Relaxed structures from a DFT study of SiMe3(OEt) adsorbed on TiN(111), with a full layer of NH in the places of the next N

They can include metastable forms and reference structures, such as a clean host or a free molecule. Learned potentials proposed many of the starting structures, and made any amorphous part.

A slab (C5H26N48O13SiTi48), relaxed in r2SCAN+rVV10 with the first 48 atoms held:
141
Lattice="10.3475 0 0 -5.1737 8.9612 0 0 0 34" pbc="T T F"
O 1.725 0 5
O 6.898 0 5
O -0.862 1.494 5
O 4.311 1.494 5
O 1.725 2.987 5
O 6.898 2.987 5
O -0.862 4.481 5
O 4.311 4.481 5
O -3.449 5.974 5
O 1.725 5.974 5
O -0.862 7.468 5
O 4.311 7.468 5
Ti 3.449 0 5.95
Ti 8.623 0 5.95
Ti 0.862 1.494 5.95
Ti 6.036 1.494 5.95
Ti -1.725 2.987 5.95
Ti 3.449 2.987 5.95
Ti 0.862 4.481 5.95
Ti 6.036 4.481 5.95
Ti -1.725 5.974 5.95
Ti 3.449 5.974 5.95
Ti -4.311 7.468 5.95
Ti 0.862 7.468 5.95
N 0 0 7.17
N 5.174 0 7.17
N 2.587 1.494 7.17
N 7.761 1.494 7.17
N 0 2.987 7.17
N 5.174 2.987 7.17
N -2.587 4.481 7.17
N 2.587 4.481 7.17
N 0 5.974 7.17
N 5.174 5.974 7.17
N -2.587 7.468 7.17
N 2.587 7.468 7.17
Ti 1.725 0 8.389
Ti 6.898 0 8.389
Ti -0.862 1.494 8.389
Ti 4.311 1.494 8.389
Ti 1.725 2.987 8.389
Ti 6.898 2.987 8.389
Ti -0.862 4.481 8.389
Ti 4.311 4.481 8.389
Ti -3.449 5.974 8.389
Ti 1.725 5.974 8.389
Ti -0.862 7.468 8.389
Ti 4.311 7.468 8.389
N 3.45 -0.001 9.611
N 8.622 0 9.609
N 0.863 1.494 9.609
N 6.035 1.494 9.611
N -1.725 2.988 9.61
N 3.45 2.988 9.61
N 0.863 4.482 9.61
N 6.036 4.481 9.612
N -1.724 5.975 9.612
N 3.449 5.974 9.612
N -4.311 7.467 9.611
N 0.862 7.468 9.611
Ti 5.172 0.002 10.837
Ti 10.344 0.001 10.83
Ti 2.589 1.498 10.831
Ti 7.762 1.495 10.832
Ti 0.001 2.988 10.828
Ti 5.172 2.986 10.837
Ti -2.587 4.482 10.838
Ti 2.585 4.481 10.835
Ti 0.002 5.975 10.837
Ti 5.175 5.977 10.839
Ti -2.585 7.466 10.838
Ti 2.589 7.469 10.837
N 9.484 1.493 12.045
N 1.727 2.99 12.049
N 6.899 2.987 12.049
N -3.448 8.96 12.043
N 6.901 0.001 12.05
N 4.31 1.496 12.056
N -0.862 4.483 12.051
N 4.31 4.478 12.053
N -3.448 5.975 12.058
N 1.725 5.974 12.052
N -0.864 7.467 12.056
N 4.312 7.469 12.055
Ti 3.455 0.009 13.285
Ti 8.627 0 13.291
Ti 0.865 1.5 13.257
Ti 6.046 1.5 13.281
Ti -1.718 2.988 13.274
Ti 3.454 2.986 13.3
Ti 0.862 4.482 13.284
Ti 6.042 4.486 13.283
Ti -1.729 5.986 13.304
Ti 3.445 5.975 13.283
Ti 0.862 7.469 13.281
Ti 6.032 7.472 13.288
N 0.008 0.008 14.349
N 5.179 0.001 14.348
N 2.581 1.49 14.354
N 7.764 1.495 14.359
N 0.001 2.985 14.35
N 5.179 2.99 14.36
N -2.585 4.476 14.354
N 2.586 4.481 14.361
N 0.001 5.974 14.361
N 5.171 5.973 14.354
N -2.59 7.476 14.359
N 2.584 7.468 14.358
H 5.214 0.006 15.36
H 0.072 0.085 15.357
H 2.462 1.424 15.36
H 7.77 1.486 15.373
H 0.007 2.955 15.365
H 5.203 2.997 15.374
H 7.8 4.392 15.363
H 2.57 4.465 15.375
H 5.126 5.92 15.365
H 0.005 5.95 15.375
H 2.555 7.462 15.372
H -2.661 7.58 15.366
H 6.897 5.731 16.584
H 4.512 7.653 16.636
H 4.046 1.446 16.693
H -1.104 7.916 16.874
O -2.939 8.611 17.514
C 4.25 0.961 17.65
C 6.901 5.781 17.677
C 4.678 7.898 17.688
C -1.523 8.533 17.681
H 9.631 -0.001 17.826
H 5.334 0.908 17.78
H -2.444 5.513 18.02
H 6.209 5.022 18.052
Si -3.937 7.494 18.232
H 3.955 7.33 18.28
H 3.834 1.575 18.451
H -1.274 8.042 18.631
C -3.801 7.635 20.091
H -4.078 8.636 20.429
H -2.79 7.428 20.45
H 5.878 6.922 20.579

A slab (C5H26N48O13SiTi48), relaxed in r2SCAN+rVV10 with the first 48 atoms held:
141
Lattice="10.3475 0 0 -5.1737 8.9612 0 0 0 34" pbc="T T F"
O 1.725 0 5
O 6.898 0 5
O -0.862 1.494 5
O 4.311 1.494 5
O 1.725 2.987 5
O 6.898 2.987 5
O -0.862 4.481 5
O 4.311 4.481 5
O -3.449 5.974 5
O 1.725 5.974 5
O -0.862 7.468 5
O 4.311 7.468 5
Ti 3.449 0 5.95
Ti 8.623 0 5.95
Ti 0.862 1.494 5.95
Ti 6.036 1.494 5.95
Ti -1.725 2.987 5.95
Ti 3.449 2.987 5.95
Ti 0.862 4.481 5.95
Ti 6.036 4.481 5.95
Ti -1.725 5.974 5.95
Ti 3.449 5.974 5.95
Ti -4.311 7.468 5.95
Ti 0.862 7.468 5.95
N 0 0 7.17
N 5.174 0 7.17
N 2.587 1.494 7.17
N 7.761 1.494 7.17
N 0 2.987 7.17
N 5.174 2.987 7.17
N -2.587 4.481 7.17
N 2.587 4.481 7.17
N 0 5.974 7.17
N 5.174 5.974 7.17
N -2.587 7.468 7.17
N 2.587 7.468 7.17
Ti 1.725 0 8.389
Ti 6.898 0 8.389
Ti -0.862 1.494 8.389
Ti 4.311 1.494 8.389
Ti 1.725 2.987 8.389
Ti 6.898 2.987 8.389
Ti -0.862 4.481 8.389
Ti 4.311 4.481 8.389
Ti -3.449 5.974 8.389
Ti 1.725 5.974 8.389
Ti -0.862 7.468 8.389
Ti 4.311 7.468 8.389
N 3.449 0 9.612
N 8.623 0 9.611
N 0.863 1.493 9.612
N 6.036 1.493 9.61
N -1.724 2.987 9.61
N 3.448 2.987 9.61
N 0.862 4.481 9.611
N 6.037 4.482 9.608
N -1.724 5.975 9.611
N 3.448 5.975 9.61
N -4.311 7.469 9.611
N 0.861 7.468 9.612
Ti 5.175 0.001 10.838
Ti 2.587 1.495 10.838
Ti 7.76 1.494 10.834
Ti -0.001 2.989 10.837
Ti 5.174 2.989 10.827
Ti -2.585 4.478 10.831
Ti 2.588 4.481 10.834
Ti -0.001 5.975 10.84
Ti 5.17 5.975 10.829
Ti -2.585 7.472 10.839
Ti 2.588 7.468 10.836
Ti -5.172 8.96 10.837
N 6.9 2.987 12.046
N 4.309 4.482 12.046
N -3.449 5.976 12.042
N 1.727 0 12.058
N 6.899 0 12.051
N -0.864 1.496 12.052
N 4.31 1.492 12.051
N 1.725 2.987 12.051
N -0.864 4.48 12.056
N 1.727 5.975 12.052
N -0.863 7.47 12.059
N 4.311 7.466 12.053
Ti 8.618 0.009 13.281
Ti 0.867 1.494 13.283
Ti 6.037 1.505 13.275
Ti -1.72 2.996 13.296
Ti 3.455 2.991 13.277
Ti 0.871 4.479 13.283
Ti 6.036 4.484 13.258
Ti -1.719 5.973 13.287
Ti 3.452 5.981 13.292
Ti 0.863 7.475 13.286
Ti 6.032 7.471 13.286
Ti -1.727 8.955 13.308
N 5.177 0.006 14.357
N 10.343 0.002 14.35
N 2.588 1.497 14.359
N 7.759 1.497 14.359
N 0.004 2.985 14.359
N 5.176 2.991 14.35
N 2.589 4.48 14.359
N 7.753 4.485 14.35
N 0.004 5.972 14.353
N 5.179 5.971 14.353
N -2.591 7.461 14.357
N 2.584 7.471 14.36
H 10.302 0.008 15.363
H 5.212 0.067 15.368
H 2.61 1.548 15.371
H 7.745 1.498 15.373
H 0.017 2.942 15.373
H 5.182 3.003 15.365
H 2.595 4.466 15.374
H 7.629 4.518 15.356
H 0.054 5.947 15.364
H 5.25 5.887 15.361
H -2.667 7.324 15.361
H 2.576 7.466 15.375
H -1.059 4.452 16.617
H -0.595 7.537 16.637
H 1.74 0.058 16.703
H 5.191 7.204 16.985
O -3.32 6.426 17.347
C -1.319 4.475 17.679
C 6.003 7.346 17.706
C -0.627 7.433 17.726
C -3.882 8.79 17.672
H 0.442 0.501 17.826
H -2.08 3.71 17.854
H 0.368 7.125 18.061
H -0.831 8.419 18.149
H -0.426 4.2 18.246
Si -1.916 6.163 18.189
H 2.026 0.035 18.454
H 5.609 7.092 18.698
C -2.269 6.218 20.024
H -3.017 5.474 20.307
H -2.631 7.197 20.345
H -1.36 6.006 20.593

A slab (C5H26N48O13SiTi48), relaxed in r2SCAN+rVV10 with the first 48 atoms held:
141
Lattice="10.3475 0 0 -5.1737 8.9612 0 0 0 34" pbc="T T F"
O 1.725 0 5
O 6.898 0 5
O -0.862 1.494 5
O 4.311 1.494 5
O 1.725 2.987 5
O 6.898 2.987 5
O -0.862 4.481 5
O 4.311 4.481 5
O -3.449 5.974 5
O 1.725 5.974 5
O -0.862 7.468 5
O 4.311 7.468 5
Ti 3.449 0 5.95
Ti 8.623 0 5.95
Ti 0.862 1.494 5.95
Ti 6.036 1.494 5.95
Ti -1.725 2.987 5.95
Ti 3.449 2.987 5.95
Ti 0.862 4.481 5.95
Ti 6.036 4.481 5.95
Ti -1.725 5.974 5.95
Ti 3.449 5.974 5.95
Ti -4.311 7.468 5.95
Ti 0.862 7.468 5.95
N 0 0 7.17
N 5.174 0 7.17
N 2.587 1.494 7.17
N 7.761 1.494 7.17
N 0 2.987 7.17
N 5.174 2.987 7.17
N -2.587 4.481 7.17
N 2.587 4.481 7.17
N 0 5.974 7.17
N 5.174 5.974 7.17
N -2.587 7.468 7.17
N 2.587 7.468 7.17
Ti 1.725 0 8.389
Ti 6.898 0 8.389
Ti -0.862 1.494 8.389
Ti 4.311 1.494 8.389
Ti 1.725 2.987 8.389
Ti 6.898 2.987 8.389
Ti -0.862 4.481 8.389
Ti 4.311 4.481 8.389
Ti -3.449 5.974 8.389
Ti 1.725 5.974 8.389
Ti -0.862 7.468 8.389
Ti 4.311 7.468 8.389
N 3.45 0 9.611
N 8.623 0.001 9.609
N 0.863 1.494 9.61
N 6.036 1.494 9.611
N -1.724 2.987 9.612
N 3.45 2.987 9.612
N 0.862 4.481 9.611
N 6.037 4.48 9.61
N -1.725 5.974 9.611
N 3.449 5.975 9.609
N -4.311 7.468 9.61
N 0.861 7.468 9.611
Ti -0.001 0.005 10.831
Ti 5.172 0.002 10.838
Ti 2.586 1.494 10.836
Ti 7.761 1.491 10.836
Ti 0.002 2.987 10.836
Ti 5.177 2.989 10.837
Ti -2.587 4.482 10.838
Ti 2.588 4.485 10.833
Ti -0.001 5.974 10.837
Ti 5.172 5.971 10.83
Ti -2.584 7.468 10.838
Ti 2.588 7.469 10.829
N 1.727 0.005 12.05
N 1.726 5.975 12.048
N 4.308 7.469 12.041
N 6.899 0.001 12.051
N -0.86 1.493 12.054
N 4.312 1.492 12.054
N 1.724 2.986 12.051
N 6.896 2.988 12.054
N -0.863 4.483 12.053
N 4.313 4.482 12.052
N -3.447 5.971 12.051
N -0.864 7.468 12.057
Ti 3.453 0.001 13.3
Ti 8.624 0.004 13.285
Ti 0.86 1.489 13.297
Ti 6.038 1.503 13.289
Ti -1.722 2.99 13.276
Ti 3.45 2.993 13.274
Ti 0.866 4.479 13.282
Ti 6.035 4.492 13.297
Ti -1.718 5.98 13.303
Ti 3.449 5.978 13.28
Ti -4.308 7.471 13.253
Ti 0.868 7.474 13.276
N 5.172 5.985 14.347
N 5.177 0.003 14.359
N 2.588 1.496 14.356
N 7.76 1.496 14.356
N 0.001 2.988 14.358
N 5.173 2.99 14.359
N -2.587 4.481 14.361
N 2.586 4.481 14.354
N 0.008 5.973 14.354
N -2.589 7.467 14.353
N 2.59 7.468 14.358
N 5.173 8.953 14.353
H 2.588 1.545 15.367
H 7.77 1.478 15.37
H -0.015 3.004 15.372
H 5.144 2.967 15.373
H 7.77 4.407 15.372
H 2.594 4.479 15.369
H 0.078 5.977 15.366
H 5.144 6.081 15.356
H -2.736 7.446 15.358
H 2.591 7.459 15.372
H 5.179 8.823 15.36
H 0.017 8.941 15.373
H 5.973 4.748 16.676
H -1.486 5.761 16.665
H 2.963 0.011 16.842
H 0.778 1.228 16.761
O -3.706 7.72 17.509
C 1.343 1.155 17.693
C 5.844 5.019 17.727
C -2.927 8.904 17.672
H 1.934 2.068 17.805
C -1.544 5.833 17.755
H 4.818 5.372 17.86
H -0.806 6.572 18.08
H -1.249 4.867 18.173
H 5.963 4.11 18.323
Si -3.274 6.307 18.267
H 0.639 1.093 18.525
H -2.345 8.858 18.603
C -3.357 6.538 20.119
H 5.98 6.811 20.434
H -2.676 7.316 20.473
H -3.087 5.613 20.635

A slab (C5H26N48O13SiTi48), relaxed in r2SCAN+rVV10 with the first 48 atoms held:
141
Lattice="10.3475 0 0 -5.1737 8.9612 0 0 0 34" pbc="T T F"
O 1.725 0 5
O 6.898 0 5
O -0.862 1.494 5
O 4.311 1.494 5
O 1.725 2.987 5
O 6.898 2.987 5
O -0.862 4.481 5
O 4.311 4.481 5
O -3.449 5.974 5
O 1.725 5.974 5
O -0.862 7.468 5
O 4.311 7.468 5
Ti 3.449 0 5.95
Ti 8.623 0 5.95
Ti 0.862 1.494 5.95
Ti 6.036 1.494 5.95
Ti -1.725 2.987 5.95
Ti 3.449 2.987 5.95
Ti 0.862 4.481 5.95
Ti 6.036 4.481 5.95
Ti -1.725 5.974 5.95
Ti 3.449 5.974 5.95
Ti -4.311 7.468 5.95
Ti 0.862 7.468 5.95
N 0 0 7.17
N 5.174 0 7.17
N 2.587 1.494 7.17
N 7.761 1.494 7.17
N 0 2.987 7.17
N 5.174 2.987 7.17
N -2.587 4.481 7.17
N 2.587 4.481 7.17
N 0 5.974 7.17
N 5.174 5.974 7.17
N -2.587 7.468 7.17
N 2.587 7.468 7.17
Ti 1.725 0 8.389
Ti 6.898 0 8.389
Ti -0.862 1.494 8.389
Ti 4.311 1.494 8.389
Ti 1.725 2.987 8.389
Ti 6.898 2.987 8.389
Ti -0.862 4.481 8.389
Ti 4.311 4.481 8.389
Ti -3.449 5.974 8.389
Ti 1.725 5.974 8.389
Ti -0.862 7.468 8.389
Ti 4.311 7.468 8.389
N 3.45 0 9.611
N 8.623 0 9.61
N 0.863 1.494 9.61
N 6.036 1.493 9.61
N -1.724 2.988 9.61
N 3.449 2.988 9.61
N 0.862 4.481 9.611
N 6.037 4.482 9.61
N -1.724 5.975 9.612
N 3.449 5.975 9.611
N -4.311 7.468 9.611
N 0.862 7.467 9.611
Ti -0.001 0.001 10.834
Ti 5.173 0 10.835
Ti 2.587 1.495 10.833
Ti 7.762 1.495 10.833
Ti 0.002 2.988 10.834
Ti 5.175 2.989 10.831
Ti -2.586 4.48 10.836
Ti 2.587 4.481 10.836
Ti -0.001 5.976 10.839
Ti 5.173 5.975 10.835
Ti -2.583 7.47 10.839
Ti 2.59 7.47 10.836
N 6.901 0 12.048
N 4.31 1.493 12.048
N 6.9 2.989 12.048
N 1.727 0.001 12.05
N -0.862 1.494 12.051
N 1.725 2.988 12.051
N -0.863 4.482 12.054
N 4.311 4.481 12.051
N -3.447 5.974 12.051
N 1.726 5.975 12.052
N -0.863 7.469 12.059
N 4.311 7.469 12.053
Ti 3.453 0 13.299
Ti 8.627 0.005 13.291
Ti 0.869 1.498 13.278
Ti 6.045 1.501 13.266
Ti -1.719 2.991 13.283
Ti 3.453 2.99 13.283
Ti 0.865 4.482 13.283
Ti 6.037 4.482 13.282
Ti -1.726 5.981 13.3
Ti 3.447 5.979 13.288
Ti -4.312 7.473 13.278
Ti 0.862 7.473 13.283
N 5.175 5.975 14.347
N 0.004 0.002 14.354
N 5.181 0.009 14.35
N 2.589 1.495 14.36
N 7.761 1.495 14.356
N 0.002 2.987 14.356
N 5.176 2.985 14.352
N 2.587 4.482 14.358
N 7.758 4.48 14.359
N 0.003 5.972 14.354
N -2.591 7.469 14.361
N 2.585 7.47 14.36
H 0.038 0.028 15.368
H 5.233 0.08 15.36
H 2.577 1.474 15.375
H 7.752 1.488 15.37
H 5.153 2.916 15.363
H 0.001 2.968 15.37
H 7.737 4.442 15.372
H 2.589 4.463 15.372
H 0.027 5.955 15.367
H 5.188 5.96 15.358
H -2.693 7.452 15.373
H 2.548 7.471 15.374
H 4.465 7.383 16.645
H -0.73 7.757 16.621
H 5.763 4.443 16.668
H -1.647 5.489 17.021
O -3.006 6.92 17.631
C -0.644 7.299 17.608
H 0.338 6.827 17.685
C 4.576 7.393 17.732
C 5.74 4.525 17.758
C -1.744 6.277 17.78
H 4.754 8.427 18.04
H 4.787 4.117 18.104
H 6.533 3.885 18.155
H 3.625 7.076 18.169
Si 5.964 6.296 18.309
H -0.719 8.078 18.368
H -1.67 5.798 18.766
C 6.093 6.352 20.173
H 6.919 5.744 20.547
H -4.103 7.375 20.525
H 5.178 5.973 20.635

A slab (C5H26N48O13SiTi48), relaxed in rev-vdW-DF2 with the first 48 atoms held:
141
Lattice="10.362 0 0 -5.181 8.9737 0 0 0 34.0476" pbc="T T F"
O 1.727 0 5.007
O 6.908 0 5.007
O -0.863 1.496 5.007
O 4.317 1.496 5.007
O 1.727 2.991 5.007
O 6.908 2.991 5.007
O -0.863 4.487 5.007
O 4.317 4.487 5.007
O -3.454 5.982 5.007
O 1.727 5.982 5.007
O -0.863 7.479 5.007
O 4.317 7.479 5.007
Ti 3.454 0 5.958
Ti 8.635 0 5.958
Ti 0.863 1.496 5.958
Ti 6.045 1.496 5.958
Ti -1.727 2.991 5.958
Ti 3.454 2.991 5.958
Ti 0.863 4.487 5.958
Ti 6.045 4.487 5.958
Ti -1.727 5.982 5.958
Ti 3.454 5.982 5.958
Ti -4.317 7.479 5.958
Ti 0.863 7.479 5.958
N 0 0 7.18
N 5.181 0 7.18
N 2.591 1.496 7.18
N 7.772 1.496 7.18
N 0 2.991 7.18
N 5.181 2.991 7.18
N -2.591 4.487 7.18
N 2.591 4.487 7.18
N 0 5.982 7.18
N 5.181 5.982 7.18
N -2.591 7.479 7.18
N 2.591 7.479 7.18
Ti 1.727 0 8.401
Ti 6.908 0 8.401
Ti -0.863 1.496 8.401
Ti 4.317 1.496 8.401
Ti 1.727 2.991 8.401
Ti 6.908 2.991 8.401
Ti -0.863 4.487 8.401
Ti 4.317 4.487 8.401
Ti -3.454 5.982 8.401
Ti 1.727 5.982 8.401
Ti -0.863 7.479 8.401
Ti 4.317 7.479 8.401
N 3.454 0 9.624
N 8.634 0 9.623
N 0.864 1.496 9.622
N 6.044 1.496 9.624
N -1.727 2.992 9.623
N 3.455 2.993 9.624
N 0.864 4.488 9.623
N 6.045 4.487 9.625
N -1.727 5.983 9.624
N 3.454 5.983 9.624
N -4.317 7.478 9.624
N 0.863 7.479 9.624
Ti 10.359 0.002 10.847
Ti 2.592 1.5 10.848
Ti 7.773 1.498 10.849
Ti 0.001 2.993 10.846
Ti 5.179 0.002 10.853
Ti 5.181 2.992 10.853
Ti -2.59 4.488 10.853
Ti 2.589 4.488 10.851
Ti 0 5.984 10.853
Ti 5.181 5.985 10.853
Ti -2.589 7.478 10.853
Ti 2.592 7.48 10.852
N 1.728 0 12.06
N 6.91 0.001 12.067
N 4.316 1.497 12.071
N 9.497 1.496 12.063
N 1.729 2.994 12.065
N 6.908 2.992 12.068
N -0.864 4.489 12.068
N 4.316 4.486 12.069
N -3.453 5.983 12.071
N 1.726 5.982 12.067
N -0.866 7.478 12.072
N 4.316 7.48 12.069
Ti 3.456 0.006 13.304
Ti 8.638 0 13.307
Ti 0.865 1.5 13.278
Ti 6.052 1.501 13.298
Ti -1.722 2.993 13.294
Ti 3.457 2.991 13.31
Ti 0.863 4.487 13.298
Ti 6.049 4.49 13.301
Ti -1.731 5.994 13.317
Ti 3.449 5.983 13.298
Ti 0.861 7.479 13.295
Ti 6.04 7.482 13.296
N 0.006 0.005 14.374
N 5.185 0.001 14.376
N 2.585 1.493 14.382
N 7.774 1.496 14.386
N 0.001 2.99 14.379
N 5.184 2.993 14.386
N -2.59 4.486 14.383
N 2.589 4.487 14.386
N 0.001 5.983 14.386
N 5.178 5.983 14.377
N -2.596 7.484 14.382
N 2.587 7.478 14.383
H 5.212 0.005 15.398
H 0.067 0.061 15.393
H 2.499 1.453 15.401
H 7.778 1.492 15.41
H 0.007 2.966 15.403
H 5.193 2.991 15.41
H -2.555 4.436 15.405
H 2.577 4.474 15.41
H 5.144 5.948 15.398
H 0.01 5.957 15.409
H 2.55 7.471 15.406
H -2.699 7.561 15.399
H 4.43 7.61 16.703
H 6.596 5.4 16.885
H -1.133 7.716 16.939
H 4.001 1.255 16.955
O -3.003 8.353 17.56
C 4.576 7.861 17.765
C -1.59 8.269 17.781
C 4.184 0.69 17.881
H 4.409 8.944 17.884
H 5.274 0.63 18.037
C 6.635 5.569 17.974
H -2.727 5.267 18.324
H 3.8 7.336 18.345
H 5.9 4.899 18.448
Si -4.086 7.368 18.37
H 3.741 1.242 18.723
H -1.371 7.701 18.705
C -3.946 7.661 20.221
H -4.158 8.712 20.468
H -2.945 7.419 20.608
H 5.694 7.035 20.767

A slab (C5H26N48O13SiTi48), relaxed in vdW-DF2 with the first 48 atoms held:
141
Lattice="10.6041 0 0 -5.3021 9.1834 0 0 0 34.8432" pbc="T T F"
O 1.768 0 5.124
O 7.069 0 5.124
O -0.883 1.531 5.124
O 4.418 1.531 5.124
O 1.768 3.061 5.124
O 7.069 3.061 5.124
O -0.883 4.592 5.124
O 4.418 4.592 5.124
O -3.535 6.122 5.124
O 1.768 6.122 5.124
O -0.883 7.653 5.124
O 4.418 7.653 5.124
Ti 3.534 0 6.098
Ti 8.837 0 6.098
Ti 0.883 1.531 6.098
Ti 6.186 1.531 6.098
Ti -1.768 3.061 6.098
Ti 3.534 3.061 6.098
Ti 0.883 4.592 6.098
Ti 6.186 4.592 6.098
Ti -1.768 6.122 6.098
Ti 3.534 6.122 6.098
Ti -4.418 7.653 6.098
Ti 0.883 7.653 6.098
N 0 0 7.348
N 5.302 0 7.348
N 2.651 1.531 7.348
N 7.953 1.531 7.348
N 0 3.061 7.348
N 5.302 3.061 7.348
N -2.651 4.592 7.348
N 2.651 4.592 7.348
N 0 6.122 7.348
N 5.302 6.122 7.348
N -2.651 7.653 7.348
N 2.651 7.653 7.348
Ti 1.768 0 8.597
Ti 7.069 0 8.597
Ti -0.883 1.531 8.597
Ti 4.418 1.531 8.597
Ti 1.768 3.061 8.597
Ti 7.069 3.061 8.597
Ti -0.883 4.592 8.597
Ti 4.418 4.592 8.597
Ti -3.535 6.122 8.597
Ti 1.768 6.122 8.597
Ti -0.883 7.653 8.597
Ti 4.418 7.653 8.597
N 3.535 0 9.848
N 8.836 0 9.847
N 0.884 1.531 9.846
N 6.186 1.531 9.848
N -1.767 3.062 9.847
N 3.535 3.062 9.847
N 0.884 4.593 9.847
N 6.186 4.593 9.848
N -1.767 6.123 9.848
N 3.534 6.123 9.848
N -4.418 7.653 9.847
N 0.883 7.653 9.848
Ti -0.002 0.003 11.099
Ti 5.302 0.002 11.105
Ti 2.652 1.535 11.101
Ti 7.954 1.533 11.102
Ti 0.002 3.062 11.098
Ti 5.302 3.063 11.104
Ti -2.65 4.592 11.105
Ti 2.651 4.593 11.103
Ti 0.001 6.124 11.106
Ti 5.302 6.124 11.103
Ti -2.649 7.653 11.105
Ti 2.653 7.655 11.104
N 1.768 0.002 12.34
N 7.071 0.001 12.345
N -0.884 1.532 12.343
N 4.417 1.532 12.348
N 1.768 3.063 12.345
N 7.07 3.062 12.346
N -0.884 4.593 12.347
N 4.418 4.591 12.347
N -3.534 6.122 12.348
N 1.767 6.123 12.346
N 4.418 7.655 12.346
N -0.885 7.653 12.35
Ti 3.538 0.005 13.618
Ti 8.838 0.001 13.619
Ti 0.886 1.534 13.602
Ti 6.194 1.538 13.611
Ti -1.762 3.064 13.611
Ti 3.539 3.062 13.622
Ti 0.885 4.591 13.611
Ti 6.19 4.597 13.614
Ti -1.77 6.134 13.632
Ti 3.531 6.123 13.612
Ti -4.422 7.657 13.608
Ti 0.883 7.655 13.614
N 0.004 0.003 14.689
N 5.306 0.003 14.689
N 2.649 1.528 14.696
N 7.955 1.532 14.697
N 0.001 3.06 14.693
N 5.305 3.063 14.699
N -2.649 4.592 14.696
N 2.651 4.592 14.698
N 0 6.122 14.699
N 5.3 6.123 14.69
N -2.656 7.657 14.69
N 2.65 7.653 14.698
H 0.036 0.034 15.707
H 5.333 0.019 15.706
H 2.605 1.503 15.715
H 7.958 1.531 15.717
H 0.004 3.045 15.713
H 5.31 3.059 15.719
H -2.63 4.564 15.714
H 2.644 4.585 15.718
H 0.016 6.095 15.718
H 5.277 6.105 15.707
H 2.64 7.65 15.718
H -2.741 7.717 15.705
H -1.005 7.721 17.225
H 4.72 7.734 17.197
H 6.62 5.268 17.31
H 4.108 1.046 17.442
O -2.893 8.216 17.918
C -1.451 8.184 18.111
C 4.379 0.424 18.299
C 4.907 7.918 18.259
H 5.471 0.414 18.387
C 6.809 5.457 18.37
H 4.812 8.993 18.436
H -2.783 5.106 18.595
Si -3.999 7.292 18.783
H 4.118 7.414 18.828
H 6.112 4.843 18.95
H -1.193 7.565 18.979
H 3.961 0.875 19.202
C -3.74 7.551 20.641
H -3.832 8.607 20.908
H -2.755 7.207 20.97
H 6.117 6.995 21.215
